Relaxed structures from a DFT study of an O vacancy in amorphous In-Ga oxide (In:Ga = 2:1)

They can include metastable forms and reference structures, such as a clean host or a free molecule. Learned potentials proposed many of the starting structures, and made any amorphous part.

A periodic cell (Ga24In48O107, charge +2), relaxed in HSE06:
179
Lattice="13.1454 0 0 0 13.1454 0 0 0 13.1454" pbc="T T T"
In 7.458 0.898 0.166
Ga 10.701 2.632 0.186
Ga 4.768 2.841 0.154
O 11.852 5.98 0.298
O 4.644 6.627 0.453
O 9.687 8.128 0.495
O 3.252 11.849 0.466
In 12.022 12.731 0.599
O 11.201 10.774 0.655
O 2.301 8.742 0.798
O 8.85 12.702 0.819
O 5.716 12.865 0.798
O 6.959 5.204 0.879
O 1.429 5.767 0.934
O 7.201 10.001 0.858
O 0.583 0.89 0.997
O 8.978 2.23 1.01
In 7.98 7.044 1.125
In 9.145 10.66 1.064
O 6.245 2.355 1.163
O 3.492 1.56 1.328
In 13.029 4.479 1.407
O 3.848 4.17 1.469
In 5.486 10.979 1.607
Ga 12.52 9.829 1.71
O 0.974 10.953 1.789
O 11.424 3.064 1.948
In 10.89 6.905 1.873
In 2.205 12.937 1.921
In 7.779 3.706 2.099
O 12.772 7.982 2.067
In 5.245 5.79 2.314
O 4.4 9.448 2.401
Ga 2.894 2.973 2.451
O 9.222 5.55 2.456
O 11.409 0.05 2.57
In 9.227 0.668 2.586
In 5.287 0.967 2.578
O 1.135 3.258 2.769
O 6.799 7.29 2.764
In 2.381 9.612 2.77
In 12.836 1.656 2.875
O 9.258 11.318 3.052
O 12.162 5.539 3.154
O 3.975 12.481 3.171
O 6.097 4.194 3.314
O 9.935 8.072 3.308
O 7.128 0.741 3.458
O 11.874 10.222 3.458
Ga 0.24 6.919 3.636
O 8.928 2.792 3.652
In 10.552 4.096 3.714
O 6.188 11.018 3.698
O 1.345 0.495 3.763
O 3.958 2.334 3.885
O 1.749 8.03 3.904
O 4.401 6.826 4.016
In 5.623 8.625 3.981
Ga 10.906 11.793 3.973
In 8.516 6.868 4.327
O 9.719 0.259 4.643
O 12.06 2.661 4.598
O 1.391 5.627 4.591
Ga 10.905 8.962 4.603
O 1.634 10.732 4.557
In 8.041 10.745 4.611
Ga 4.601 11.467 4.619
Ga 2.85 6.719 4.986
O 7.52 8.694 4.96
Ga 0.818 12.299 4.974
In 5.258 3.678 5.061
O 12.437 7.806 5.083
In 8.035 1.523 5.168
O 4.309 9.765 5.237
In 0.434 3.944 5.343
O 9.855 5.284 5.328
O 12.174 12.482 5.299
In 3.063 1.25 5.446
O 10.15 10.556 5.389
O 7.172 5.774 5.478
In 0.978 9.119 5.712
In 11.178 1.139 5.952
O 9.898 7.962 6.011
O 4.229 12.629 6.02
O 6.902 3.015 6.126
O 4.2 5.207 6.191
O 1.889 2.859 6.325
In 11.305 6.5 6.449
O 2.454 7.776 6.467
O 1.651 13.111 6.464
O 4.492 2.32 6.638
O 9.574 2.444 6.638
Ga 5.804 6.173 6.598
O 7.431 10.735 6.599
In 8.354 4.424 6.725
O 12.372 4.794 6.782
O 7.344 0.566 6.982
O 12.653 9.966 7.014
In 8.391 8.938 7.096
O 5.657 7.883 7.179
In 3.928 9.131 7.2
In 10.942 11.161 7.246
O 12.394 1.965 7.415
O 2.144 10.425 7.485
Ga 3.099 12.06 7.48
O 10.319 13.089 7.626
Ga 6.079 2.028 7.746
In 3.266 3.929 7.663
In 6.426 12 7.798
O 6.616 5.197 7.943
Ga 8.962 1.247 8.019
In 1.028 1.36 8.068
In 11.348 3.573 8.22
O 4.595 11.063 8.214
O 9.6 4.777 8.391
O 9.609 10.122 8.442
O 11.225 7.005 8.502
Ga 0.631 10.037 8.497
O 8.158 7.545 8.646
O 7.643 2.427 8.743
O 2.572 0.059 8.872
O 5.447 0.663 9.005
O 4.836 3.269 9.023
O 2.223 5.362 8.965
O 2.15 2.752 9.117
Ga 9.547 6.465 9.157
In 6.104 7.729 9.238
O 0.716 8.359 9.232
O 3.895 8.521 9.237
O 10.135 2.005 9.434
Ga 5.965 4.605 9.539
O 7.691 12.131 9.518
O 12.983 11.242 9.572
In 2.416 7.231 9.781
O 12.528 4.048 9.864
Ga 12.298 7.581 9.867
Ga 1.209 4.199 9.998
O 6.359 9.592 10.036
Ga 9.039 10.923 9.992
In 3.775 1.689 10.108
O 0.094 1.039 10.254
O 5.249 6.191 10.255
In 4.382 10.362 10.326
In 11.218 0.592 10.445
Ga 6.51 0.106 10.451
In 1.356 12.439 10.492
In 8.587 2.971 10.587
O 10.481 11.857 10.729
O 7.233 4.45 10.824
O 11.213 8.73 10.832
O 2.416 10.684 10.905
O 9.923 6.423 10.954
O 13.121 6.441 11.06
O 7.714 1.16 11.331
O 5.249 12.119 11.251
In 11.966 10.517 11.443
O 8.825 9.793 11.495
O 2.53 0.69 11.624
In 11.573 4.994 11.57
O 1.854 3.732 11.665
O 2.603 7.109 11.845
Ga 9.673 8.09 11.755
O 4.934 1.527 11.932
O 9.997 3.662 11.954
O 4.643 4.203 12.086
In 6.812 9.38 12.052
In 0.803 1.933 12.186
In 6.157 5.688 12.158
O 7.434 7.402 12.248
O 0.167 11.949 12.249
O 4.733 9.461 12.353
O 11.212 1.016 12.518
Ga 4.231 13.035 12.556
O 12.545 3.368 12.793
In 2.958 5.178 12.82
O 13.107 9.293 12.84
In 1.744 10.505 12.883
In 0.511 7.311 13.031
Ga 3.753 8.107 13.049

A periodic cell (Ga24In48O107, charge +2), relaxed in r2SCAN:
179
Lattice="13.1454 0 0 0 13.1454 0 0 0 13.1454" pbc="T T T"
In 7.485 0.884 0.143
Ga 4.792 2.849 0.143
Ga 10.714 2.634 0.179
O 11.867 6 0.305
O 4.675 6.644 0.456
O 9.704 8.181 0.505
O 3.285 11.827 0.473
In 12.003 12.738 0.587
O 11.222 10.767 0.656
O 2.283 8.736 0.816
O 8.894 12.67 0.762
O 5.734 12.868 0.788
O 6.989 5.232 0.872
O 7.192 9.944 0.891
O 0.582 0.894 1.003
O 9.003 2.202 1.006
O 1.459 5.769 0.966
In 9.157 10.609 1.04
In 7.982 7.101 1.128
O 6.271 2.358 1.15
O 3.498 1.557 1.313
In 13.041 4.484 1.419
O 3.869 4.171 1.459
In 5.445 10.963 1.563
Ga 12.532 9.837 1.726
O 0.98 10.97 1.79
O 11.431 3.067 1.948
In 10.904 6.918 1.886
In 2.204 12.931 1.921
In 7.814 3.713 2.075
O 12.8 7.991 2.075
In 5.261 5.792 2.321
Ga 2.901 2.976 2.439
O 4.404 9.387 2.352
O 9.243 5.546 2.469
O 11.414 0.038 2.582
In 9.223 0.616 2.58
In 5.302 0.972 2.571
O 1.145 3.262 2.803
O 6.819 7.287 2.786
In 2.393 9.618 2.791
In 12.835 1.651 2.88
O 9.268 11.338 3.03
O 12.18 5.54 3.175
O 3.973 12.479 3.172
O 6.121 4.18 3.298
O 9.935 8.097 3.307
O 7.135 0.685 3.467
O 11.892 10.222 3.478
O 8.931 2.773 3.647
Ga 0.272 6.918 3.643
In 10.553 4.095 3.725
O 6.175 10.985 3.675
O 1.355 0.502 3.783
O 3.974 2.342 3.871
O 1.779 8.025 3.93
O 4.432 6.824 4.036
In 5.639 8.644 3.976
Ga 10.913 11.787 3.987
In 8.525 6.866 4.338
O 12.046 2.65 4.601
O 1.422 5.621 4.589
Ga 10.912 8.963 4.623
O 1.642 10.734 4.561
In 8.044 10.781 4.603
Ga 4.614 11.476 4.623
O 9.715 0.232 4.667
Ga 2.885 6.694 5.025
O 7.54 8.707 4.968
Ga 0.817 12.294 4.982
In 5.259 3.705 5.053
O 12.448 7.801 5.082
In 8.034 1.532 5.165
O 4.275 9.768 5.213
In 0.439 3.938 5.309
O 9.849 5.283 5.35
O 12.175 12.468 5.33
In 3.062 1.248 5.426
O 10.144 10.561 5.397
O 7.154 5.766 5.472
In 0.994 9.11 5.728
In 11.171 1.134 5.964
O 9.903 7.963 6.023
O 4.263 12.639 6.031
O 6.893 3.027 6.13
O 4.17 5.244 6.184
O 1.879 2.845 6.323
In 11.321 6.503 6.458
O 2.47 7.756 6.504
O 1.661 13.096 6.472
O 4.481 2.338 6.632
O 9.575 2.454 6.646
Ga 5.792 6.205 6.586
O 7.399 10.76 6.584
In 8.341 4.431 6.755
O 12.392 4.791 6.779
O 7.352 0.586 6.985
O 12.639 9.932 7.019
In 8.36 8.948 7.089
O 5.697 7.927 7.162
In 3.937 9.143 7.198
In 10.95 11.163 7.268
O 12.391 1.965 7.414
O 2.134 10.426 7.479
Ga 3.095 12.066 7.478
Ga 6.068 2.055 7.745
In 3.248 3.943 7.658
O 10.332 13.1 7.69
In 6.402 12.031 7.791
Ga 8.949 1.258 8.034
O 6.583 5.235 7.951
In 1.033 1.367 8.062
In 11.344 3.579 8.213
O 4.582 11.066 8.215
O 9.582 4.773 8.432
O 9.588 10.122 8.447
O 11.239 6.99 8.519
Ga 0.622 10.044 8.501
O 7.636 2.473 8.732
O 8.167 7.554 8.663
O 2.595 0.07 8.878
O 5.445 0.674 8.993
O 4.833 3.278 9.021
O 2.218 5.375 8.966
O 2.143 2.77 9.121
Ga 9.553 6.473 9.174
In 6.111 7.731 9.244
O 3.918 8.528 9.241
O 0.724 8.376 9.253
O 10.134 2.038 9.429
O 12.947 11.27 9.543
O 7.695 12.164 9.51
Ga 5.938 4.627 9.55
In 2.432 7.241 9.797
O 12.523 4.038 9.873
Ga 12.311 7.584 9.882
Ga 1.201 4.217 10.008
O 6.377 9.618 10.023
Ga 9.025 10.941 9.992
In 3.764 1.704 10.112
O 0.109 1.05 10.22
O 5.206 6.21 10.271
In 4.383 10.377 10.322
Ga 6.511 0.137 10.449
In 11.226 0.58 10.378
In 1.353 12.44 10.478
In 8.601 3.023 10.575
O 10.467 11.865 10.742
O 7.248 4.513 10.802
O 11.193 8.726 10.821
O 2.401 10.669 10.882
O 9.922 6.418 10.975
O 0.012 6.433 11.058
O 7.734 1.194 11.306
O 5.263 12.125 11.253
O 8.836 9.835 11.527
In 11.95 10.516 11.45
O 2.534 0.679 11.642
In 11.575 5.01 11.573
O 1.872 3.725 11.665
Ga 9.646 8.095 11.754
O 4.957 1.532 11.92
O 2.619 7.13 11.869
O 9.983 3.694 11.985
In 6.812 9.418 12.047
O 4.667 4.208 12.067
In 0.781 1.928 12.18
In 6.172 5.72 12.158
O 7.481 7.435 12.215
O 0.172 11.96 12.24
O 4.728 9.5 12.38
O 11.266 1.045 12.474
Ga 4.234 13.046 12.556
O 12.552 3.394 12.792
In 2.972 5.183 12.813
O 13.111 9.294 12.822
In 1.745 10.506 12.877
In 0.539 7.319 13.047
Ga 3.767 8.131 13.094

A periodic cell (Ga24In48O107, charge +2), relaxed in HSE06:
179
Lattice="13.1454 0 0 0 13.1454 0 0 0 13.1454" pbc="T T T"
In 7.465 0.903 0.167
Ga 10.707 2.637 0.187
Ga 4.773 2.845 0.155
O 11.857 5.986 0.301
O 4.65 6.633 0.454
O 9.692 8.134 0.498
O 3.258 11.854 0.467
In 12.027 12.737 0.6
O 11.206 10.779 0.656
O 2.305 8.748 0.8
O 8.859 12.709 0.819
O 5.722 12.871 0.799
O 6.964 5.21 0.88
O 1.434 5.772 0.936
O 7.206 10.008 0.859
O 0.588 0.896 0.998
O 8.984 2.235 1.011
In 7.985 7.049 1.127
In 9.15 10.666 1.066
O 6.25 2.36 1.163
O 3.498 1.567 1.329
In 13.034 4.484 1.41
O 3.853 4.177 1.471
In 5.488 10.985 1.607
Ga 12.525 9.835 1.711
O 0.979 10.958 1.79
O 11.43 3.069 1.95
In 10.895 6.91 1.876
In 2.211 12.943 1.922
In 7.786 3.712 2.1
O 12.777 7.989 2.07
In 5.25 5.794 2.315
O 4.404 9.452 2.4
Ga 2.9 2.979 2.453
O 9.227 5.555 2.457
O 11.415 0.055 2.572
In 9.232 0.673 2.588
In 5.294 0.974 2.579
O 1.14 3.264 2.771
O 6.804 7.295 2.764
In 2.385 9.617 2.771
In 12.842 1.662 2.877
O 9.263 11.325 3.053
O 12.167 5.545 3.156
O 3.981 12.487 3.171
O 6.103 4.199 3.314
O 9.939 8.078 3.31
O 7.134 0.745 3.459
O 11.878 10.228 3.459
Ga 0.245 6.925 3.639
O 8.933 2.797 3.653
In 10.557 4.102 3.716
O 6.192 11.023 3.698
O 1.35 0.5 3.764
O 3.964 2.34 3.887
O 1.755 8.034 3.906
O 4.406 6.831 4.016
In 5.628 8.631 3.981
Ga 10.911 11.799 3.975
In 8.521 6.874 4.33
O 9.725 0.264 4.646
O 12.065 2.667 4.6
O 1.395 5.632 4.594
Ga 10.91 8.968 4.604
O 1.637 10.736 4.558
In 8.046 10.751 4.612
Ga 4.607 11.473 4.619
Ga 2.854 6.726 4.987
O 7.525 8.7 4.96
Ga 0.823 12.305 4.976
In 5.263 3.687 5.062
O 12.442 7.812 5.085
In 8.039 1.529 5.169
O 4.313 9.77 5.236
In 0.438 3.949 5.345
O 9.859 5.29 5.33
O 12.179 12.486 5.303
In 3.069 1.255 5.448
O 10.155 10.562 5.39
O 7.175 5.779 5.479
In 0.983 9.124 5.715
In 11.182 1.145 5.955
O 9.902 7.968 6.013
O 4.235 12.634 6.021
O 6.906 3.021 6.128
O 4.206 5.213 6.194
O 1.894 2.864 6.328
In 11.309 6.506 6.45
O 2.461 7.781 6.469
O 1.656 13.116 6.465
O 4.496 2.326 6.639
O 9.578 2.45 6.64
Ga 5.808 6.18 6.599
O 7.434 10.74 6.599
In 8.358 4.43 6.727
O 12.377 4.801 6.784
O 7.349 0.573 6.984
O 12.658 9.971 7.017
In 8.395 8.945 7.097
O 5.664 7.891 7.181
In 3.935 9.137 7.201
In 10.947 11.167 7.247
O 12.399 1.971 7.416
O 2.149 10.43 7.487
Ga 3.105 12.065 7.482
O 10.326 13.095 7.631
Ga 6.083 2.035 7.747
In 3.27 3.936 7.664
In 6.431 12.006 7.799
O 6.621 5.205 7.945
Ga 8.967 1.254 8.021
In 1.033 1.366 8.068
In 11.353 3.579 8.222
O 4.6 11.069 8.215
O 9.604 4.783 8.392
O 9.613 10.129 8.442
O 11.231 7.01 8.504
Ga 0.637 10.043 8.5
O 8.164 7.552 8.648
O 7.648 2.434 8.745
O 2.577 0.065 8.873
O 5.452 0.669 9.005
O 4.84 3.275 9.024
O 2.228 5.368 8.968
O 2.154 2.759 9.119
Ga 9.553 6.471 9.158
In 6.11 7.733 9.239
O 0.722 8.365 9.234
O 3.9 8.527 9.238
O 10.139 2.012 9.436
Ga 5.969 4.611 9.54
O 7.695 12.137 9.52
O 12.987 11.248 9.574
In 2.422 7.237 9.783
O 12.532 4.054 9.866
Ga 12.303 7.587 9.87
Ga 1.213 4.205 10
O 6.363 9.596 10.039
Ga 9.043 10.929 9.993
In 3.78 1.695 10.108
O 0.099 1.044 10.254
O 5.254 6.196 10.257
In 4.388 10.367 10.327
In 11.222 0.598 10.445
Ga 6.514 0.113 10.453
In 1.361 12.445 10.493
In 8.591 2.977 10.589
O 10.485 11.863 10.731
O 7.239 4.458 10.825
O 11.217 8.735 10.833
O 2.42 10.688 10.905
O 9.928 6.428 10.956
O 13.126 6.447 11.062
O 7.719 1.167 11.332
O 5.253 12.124 11.252
In 11.969 10.523 11.445
O 8.83 9.798 11.497
O 2.534 0.695 11.626
In 11.578 5 11.573
O 1.859 3.737 11.667
O 2.608 7.115 11.847
Ga 9.677 8.095 11.758
O 4.939 1.532 11.931
O 10.002 3.668 11.956
O 4.648 4.208 12.088
In 6.817 9.386 12.054
In 0.806 1.938 12.186
In 6.163 5.694 12.159
O 7.441 7.408 12.25
O 0.172 11.955 12.25
O 4.737 9.467 12.356
O 11.22 1.023 12.518
Ga 4.237 13.041 12.557
O 12.55 3.375 12.794
In 2.964 5.183 12.821
O 13.112 9.298 12.842
In 1.749 10.511 12.884
In 0.516 7.316 13.033
Ga 3.758 8.113 13.052

A periodic cell (Ga24In48O107, charge +2), relaxed in r2SCAN:
179
Lattice="13.1454 0 0 0 13.1454 0 0 0 13.1454" pbc="T T T"
Ga 4.758 2.734 0.049
In 7.58 0.938 0.115
Ga 10.762 2.636 0.152
O 11.849 5.977 0.318
O 4.681 6.598 0.499
O 9.677 8.221 0.529
O 3.357 11.729 0.472
O 11.235 10.774 0.623
In 12.052 12.735 0.616
O 5.904 12.824 0.722
O 2.298 8.702 0.804
O 8.983 12.721 0.759
O 3.74 1.263 0.948
O 7.108 5.452 0.938
O 7.191 9.841 0.943
O 0.641 0.906 1.007
O 9.056 2.261 0.991
O 6.324 2.437 1.042
O 1.482 5.726 0.971
In 9.164 10.663 1.012
O 3.838 3.959 1.22
In 7.791 7.553 1.186
In 13.04 4.473 1.431
In 5.405 11.02 1.594
Ga 12.532 9.812 1.695
O 0.983 10.955 1.768
O 11.484 3.024 1.935
In 10.822 6.865 1.877
In 2.298 12.978 1.862
In 7.895 3.795 2.042
O 12.764 7.963 2.059
In 5.288 5.762 2.389
O 4.424 9.388 2.369
In 5.324 1.044 2.46
O 11.445 0.053 2.59
In 9.256 0.666 2.591
O 9.294 5.452 2.611
Ga 2.932 3.642 2.789
In 2.393 9.608 2.776
In 12.912 1.65 2.894
O 1.138 3.339 2.9
O 6.748 7.301 2.904
O 9.277 11.316 3.01
O 4.058 12.468 3.094
O 12.159 5.537 3.154
O 9.889 8.064 3.311
O 7.118 0.715 3.415
O 6.324 4.262 3.383
O 11.867 10.195 3.431
O 8.971 2.718 3.639
Ga 0.234 6.908 3.646
O 3.98 2.311 3.74
In 10.587 4.056 3.721
O 3.641 5.096 3.699
O 6.236 11.029 3.699
O 1.423 0.461 3.754
O 1.856 7.909 3.821
Ga 10.931 11.773 3.948
In 5.709 8.851 4.014
In 8.553 6.82 4.408
O 1.591 10.654 4.533
O 12.036 2.603 4.607
Ga 10.888 8.955 4.605
Ga 4.665 11.577 4.623
O 9.658 0.174 4.669
O 4.719 7.134 4.687
In 8.112 10.852 4.665
O 1.212 5.706 4.814
Ga 2.891 6.591 4.887
Ga 0.823 12.249 4.933
In 5.168 3.749 5.004
O 7.601 8.732 4.989
In 7.974 1.543 5.132
O 12.431 7.829 5.064
O 4.284 9.911 5.249
In 3.038 1.264 5.339
O 12.19 12.47 5.258
In 0.369 3.924 5.364
O 9.909 5.246 5.378
O 10.174 10.558 5.383
In 1.005 9.042 5.734
In 11.143 1.07 5.944
O 7.321 5.922 5.919
O 4.242 12.711 6.009
O 6.866 3.11 6.128
O 9.907 7.955 6.051
Ga 5.64 6.54 6.182
O 1.87 2.836 6.29
O 4.389 5.182 6.441
O 2.487 7.716 6.44
O 1.647 13.07 6.423
In 11.352 6.525 6.492
O 4.461 2.329 6.587
O 9.555 2.389 6.625
O 7.418 10.759 6.621
In 8.491 4.32 6.695
O 7.303 0.579 6.929
O 12.332 4.765 6.858
O 12.609 9.898 7.013
In 8.253 8.854 7.115
In 3.917 9.118 7.167
O 5.768 8.016 7.254
In 10.89 11.071 7.304
O 12.364 1.932 7.389
Ga 3.069 12.039 7.405
O 2.103 10.396 7.457
In 3.238 3.926 7.644
O 10.286 13.031 7.645
Ga 6.061 2.052 7.687
In 6.388 12.015 7.818
Ga 8.916 1.18 8.019
In 1.008 1.323 8.007
O 4.542 11.065 8.183
In 11.341 3.528 8.265
O 9.503 4.68 8.526
Ga 0.592 10.028 8.486
O 9.509 10.052 8.483
O 11.183 6.938 8.569
O 7.627 2.44 8.688
O 8.067 7.399 8.672
O 2.548 0.007 8.836
O 5.438 0.647 8.941
O 4.832 3.25 8.983
O 2.242 5.339 9.004
O 2.134 2.719 9.071
Ga 9.501 6.415 9.221
O 0.66 8.352 9.235
O 3.877 8.503 9.232
In 6.04 7.726 9.312
O 10.13 1.992 9.391
O 12.911 11.236 9.543
O 7.693 12.237 9.511
In 2.363 7.237 9.794
O 12.538 4.02 9.894
Ga 12.245 7.599 9.917
In 3.705 1.529 9.99
Ga 1.215 4.156 9.993
O 6.356 9.659 9.96
Ga 9.001 10.987 9.988
O 0.113 1.041 10.202
Ga 5.478 4.354 10.213
O 5.186 6.196 10.34
In 4.334 10.392 10.281
In 11.23 0.592 10.408
Ga 6.466 0.205 10.48
In 8.605 3.072 10.483
In 1.312 12.405 10.469
O 10.47 11.875 10.716
O 7.209 4.533 10.78
O 11.113 8.738 10.845
O 2.358 10.627 10.857
O 9.87 6.415 11.023
O 13.129 6.465 11.082
O 7.776 1.232 11.271
O 5.264 12.102 11.263
In 11.922 10.511 11.48
O 2.534 0.629 11.606
O 1.944 3.679 11.628
In 11.58 5.021 11.577
O 8.809 9.942 11.577
O 5.023 1.524 11.703
Ga 9.554 8.113 11.774
O 10.022 3.654 11.914
O 2.626 7.074 11.862
O 4.773 4.21 11.978
In 6.768 9.608 11.994
In 0.816 1.91 12.18
In 6.332 5.834 12.233
O 7.487 7.606 12.172
O 0.176 11.947 12.245
O 4.712 9.424 12.302
O 11.33 1.041 12.486
Ga 4.259 13.1 12.621
O 12.596 3.404 12.773
In 2.983 5.147 12.781
O 13.118 9.274 12.812
In 1.761 10.486 12.874
In 0.53 7.299 13.093
Ga 3.767 8.079 13.071

A periodic cell (Ga24In48O107, charge +2), relaxed in HSE06:
179
Lattice="13.1454 0 0 0 13.1454 0 0 0 13.1454" pbc="T T T"
In 7.559 0.954 0.142
Ga 4.745 2.736 0.052
Ga 10.757 2.636 0.161
O 11.832 5.959 0.316
O 4.667 6.592 0.497
O 9.669 8.182 0.528
O 3.337 11.742 0.484
O 11.213 10.786 0.625
In 12.074 12.732 0.628
O 5.892 12.822 0.732
O 2.312 8.706 0.782
O 8.939 12.75 0.82
O 1.453 5.732 0.928
O 7.207 9.869 0.925
O 0.648 0.903 1.004
O 3.742 1.258 0.964
O 9.038 2.291 0.998
O 6.306 2.44 1.05
O 7.093 5.452 0.953
In 9.153 10.707 1.044
O 3.802 3.945 1.199
In 7.79 7.542 1.185
In 13.035 4.473 1.42
In 5.426 11.029 1.616
Ga 12.517 9.809 1.684
O 0.973 10.935 1.767
O 11.483 3.026 1.937
In 10.811 6.853 1.871
In 2.312 12.995 1.867
In 7.879 3.807 2.062
O 12.737 7.96 2.052
In 5.282 5.784 2.392
O 4.41 9.445 2.412
In 5.319 1.053 2.467
O 11.449 0.068 2.581
In 9.27 0.723 2.598
O 9.283 5.459 2.615
Ga 2.931 3.658 2.786
In 2.376 9.604 2.754
In 12.922 1.664 2.889
O 1.141 3.34 2.856
O 6.728 7.33 2.885
O 9.274 11.298 3.038
O 12.149 5.54 3.135
O 4.072 12.49 3.105
O 9.892 8.052 3.313
O 7.119 0.765 3.413
O 6.297 4.273 3.38
O 11.855 10.202 3.419
Ga 0.211 6.912 3.641
O 1.425 0.464 3.745
O 8.971 2.745 3.651
In 10.592 4.066 3.709
O 3.621 5.137 3.656
O 6.243 11.031 3.715
O 3.974 2.333 3.758
O 1.831 7.914 3.794
Ga 10.929 11.786 3.941
In 5.696 8.854 4.031
In 8.556 6.829 4.406
O 1.587 10.659 4.53
O 9.68 0.21 4.648
O 12.06 2.624 4.604
Ga 10.889 8.961 4.587
Ga 4.66 11.578 4.622
O 4.707 7.138 4.686
In 8.111 10.813 4.67
O 1.196 5.706 4.798
Ga 2.87 6.61 4.843
Ga 0.832 12.262 4.931
In 5.192 3.728 5.011
O 7.59 8.72 4.999
In 7.985 1.533 5.137
O 12.428 7.839 5.067
O 12.197 12.487 5.239
O 4.316 9.923 5.283
In 3.046 1.275 5.352
In 0.372 3.936 5.397
O 9.921 5.258 5.362
O 10.181 10.56 5.381
In 0.994 9.059 5.722
In 11.162 1.085 5.935
O 7.32 5.911 5.886
O 9.911 7.958 6.042
O 4.219 12.711 6.002
O 6.891 3.098 6.134
Ga 5.636 6.524 6.165
O 1.889 2.855 6.29
O 4.418 5.144 6.429
O 2.472 7.739 6.402
O 1.648 13.09 6.423
In 11.346 6.529 6.487
O 4.484 2.318 6.593
O 9.568 2.393 6.619
O 7.444 10.746 6.631
In 8.51 4.325 6.656
O 7.313 0.566 6.933
O 12.318 4.773 6.86
O 12.626 9.933 7.014
In 8.293 8.859 7.118
In 3.905 9.111 7.17
O 5.724 7.978 7.257
In 10.893 11.082 7.284
O 12.377 1.942 7.393
Ga 3.079 12.041 7.413
O 2.114 10.403 7.468
In 3.268 3.912 7.648
O 10.29 13.035 7.601
Ga 6.08 2.032 7.695
In 6.41 11.996 7.825
Ga 8.941 1.188 8.005
In 1.011 1.321 8.013
O 4.556 11.07 8.191
In 11.343 3.53 8.271
O 9.515 4.695 8.476
Ga 0.604 10.025 8.49
O 9.536 10.065 8.473
O 11.179 6.958 8.553
O 7.643 2.405 8.705
O 8.069 7.408 8.651
O 2.535 0.005 8.84
O 5.448 0.637 8.951
O 4.84 3.238 8.994
O 2.252 5.33 8.997
O 2.148 2.706 9.066
Ga 9.502 6.415 9.2
O 0.657 8.341 9.224
O 3.858 8.497 9.228
In 6.037 7.719 9.292
O 10.142 1.978 9.4
O 7.681 12.192 9.528
O 12.947 11.216 9.575
In 2.353 7.229 9.779
O 12.547 4.039 9.881
Ga 12.235 7.602 9.912
In 3.715 1.509 9.99
Ga 1.226 4.143 9.978
O 6.332 9.627 9.976
Ga 9.021 10.972 9.989
O 0.104 1.035 10.236
Ga 5.491 4.332 10.23
O 5.251 6.178 10.331
In 4.336 10.382 10.289
Ga 6.466 0.173 10.485
In 11.228 0.606 10.463
In 8.596 3.019 10.507
In 1.317 12.407 10.487
O 10.486 11.874 10.705
O 7.21 4.47 10.829
O 11.129 8.745 10.857
O 2.376 10.645 10.884
O 9.877 6.423 10.997
O 13.099 6.476 11.091
O 7.76 1.196 11.298
O 5.24 12.107 11.264
O 8.801 9.905 11.547
In 11.931 10.515 11.48
O 2.53 0.639 11.603
O 1.931 3.687 11.622
In 11.583 5.009 11.577
O 5.002 1.528 11.715
O 2.631 7.055 11.833
Ga 9.571 8.106 11.779
O 10.04 3.63 11.892
O 4.763 4.217 11.98
In 6.774 9.568 11.995
In 0.842 1.919 12.188
In 6.333 5.812 12.243
O 7.474 7.582 12.199
O 4.723 9.406 12.298
O 0.173 11.939 12.256
O 11.28 1.016 12.527
Ga 4.258 13.099 12.633
O 12.595 3.381 12.775
In 2.973 5.146 12.778
O 13.113 9.278 12.829
In 1.76 10.489 12.884
Ga 3.759 8.061 13.034
In 0.5 7.3 13.085
